Relaxed structures: P63mc AlN(10-10) on P41212 TeO2(101)

3 cells of AlN(10-10) on 1 of TeO2(101), with [0001] along [010]; the film is strained by −3.5% and −3.9% in the plane and +2.5% along its normal. The learned potential PET-MAD placed the film on the substrate, for up to three pairs of terminations. DFT then relaxed up to 6 Å on each side of the interface, with the rest of the substrate held and the rest of the film rigid, and the same atoms of each slab alone.

The strained slab of P63mc AlN(10-10) alone (42 Al and 42 N atoms), relaxed in r2SCAN+rVV10:
84
Lattice="4.7759 0 0 0 8.9761 0 0 0 30.72" pbc="T T F"
N 4.723 2.85 6.605
N 4.723 5.842 6.605
N 4.723 8.834 6.605
Al 1.686 2.85 6.84
Al 1.686 5.842 6.84
Al 1.686 8.834 6.84
Al 4.21 1.354 7.485
Al 4.21 4.346 7.485
Al 4.21 7.338 7.485
N 2.355 1.354 7.597
N 2.355 4.346 7.597
N 2.355 7.338 7.597
Al 1.793 1.354 9.415
N 4.717 1.354 9.353
Al 1.793 4.346 9.415
N 4.717 4.346 9.353
Al 1.793 7.338 9.415
N 4.717 7.338 9.353
N 2.335 2.85 10.344
Al 4.2 2.85 10.31
N 2.335 5.842 10.344
Al 4.2 5.842 10.31
N 2.335 8.834 10.344
Al 4.2 8.834 10.31
Al 1.803 2.851 12.135
N 4.718 2.85 12.119
Al 1.803 5.843 12.135
N 4.718 5.842 12.119
Al 1.803 8.835 12.135
N 4.718 8.834 12.119
N 2.33 1.355 13.094
Al 4.191 1.354 13.078
N 2.33 4.347 13.094
Al 4.191 4.346 13.078
N 2.33 7.339 13.094
Al 4.191 7.338 13.078
Al 1.803 1.355 14.888
N 4.718 1.354 14.873
Al 1.803 4.347 14.888
N 4.718 4.346 14.873
Al 1.803 7.339 14.888
N 4.718 7.338 14.873
N 2.33 2.851 15.848
Al 4.191 2.85 15.832
N 2.33 5.843 15.848
Al 4.191 5.842 15.832
N 2.33 8.835 15.848
Al 4.191 8.834 15.832
Al 1.803 2.851 17.642
N 4.718 2.85 17.626
Al 1.803 5.843 17.642
N 4.718 5.842 17.626
Al 1.803 8.835 17.642
N 4.718 8.834 17.626
N 2.33 1.355 18.601
Al 4.191 1.354 18.586
N 2.33 4.347 18.601
Al 4.191 4.346 18.586
N 2.33 7.339 18.601
Al 4.191 7.338 18.586
Al 1.812 1.354 20.402
N 4.724 1.353 20.376
Al 1.812 4.346 20.402
N 4.724 4.345 20.376
Al 1.812 7.338 20.402
N 4.724 7.337 20.376
Al 4.178 2.849 21.299
Al 4.178 5.841 21.299
Al 4.178 8.833 21.299
N 2.327 2.85 21.358
N 2.327 5.842 21.358
N 2.327 8.834 21.358
N 4.739 2.849 23.121
N 4.739 5.84 23.121
N 4.739 8.832 23.121
Al 1.821 2.849 23.222
Al 1.821 5.841 23.222
Al 1.821 8.833 23.222
Al 4.072 1.353 23.873
Al 4.072 4.345 23.873
Al 4.072 7.337 23.873
N 2.332 1.353 24.103
N 2.332 4.345 24.103
N 2.332 7.337 24.103
